Relaxed crystal structures

FeCl3 (Imm2), relaxed in r2SCAN+U+rVV10:
{"group": "Imm2", "cell": {"a": 3.693, "b": 10.945, "c": 5.212}, "sites": [["Fe", "2a", 0, 0, 0], ["Cl", "2b", 0.5, 0, 0.2658], ["Cl", "4d", 0, 0.1632, 0.7731]]}

FeCl3 (Imm2), relaxed in HSE06+D3:
{"group": "Imm2", "cell": {"a": 3.696, "b": 10.986, "c": 5.231}, "sites": [["Fe", "2a", 0, 0, 0], ["Cl", "2b", 0.5, 0, 0.2621], ["Cl", "4d", 0, 0.1616, 0.7762]]}

FeCl4 (I-42m), relaxed in r2SCAN+U+rVV10:
{"group": "I-42m", "cell": {"a": 4.91, "c": 10.314}, "sites": [["Fe", "2a", 0, 0, 0], ["Cl", "8i", 0.2524, 0.2524, 0.1249]]}

FeCl2 (P42/nmc), relaxed in r2SCAN+U+rVV10:
{"group": "P4_2/nmc", "origin": 1, "cell": {"a": 3.907, "c": 9.584}, "sites": [["Fe", "2a", 0, 0, 0], ["Cl", "4d", 0, 0.5, 0.1311]]}

FeCl (F-43m), relaxed in r2SCAN+U+rVV10:
{"group": "F-43m", "cell": {"a": 5.491}, "sites": [["Fe", "4a", 0, 0, 0], ["Cl", "4c", 0.25, 0.25, 0.25]]}

FeCl3 (Immm), relaxed in r2SCAN+U+rVV10:
{"group": "Immm", "cell": {"a": 3.458, "b": 10.79, "c": 4.774}, "sites": [["Fe", "2a", 0, 0, 0], ["Cl", "2c", 0.5, 0.5, 0], ["Cl", "4h", 0, 0.3475, 0.5]]}

Fe2Cl3 (Cm), relaxed in r2SCAN+U+rVV10:
{"group": "Cm", "cell": {"a": 6.66, "b": 3.558, "c": 9.011, "beta": 93.39}, "sites": [["Fe", "2a", 0, 0, 0], ["Fe", "2a", 0.3514, 0, 0.5735], ["Cl", "2a", 0.0243, 0, 0.4662], ["Cl", "2a", 0.3271, 0, 0.8357], ["Cl", "2a", 0.6836, 0, 0.1366]]}
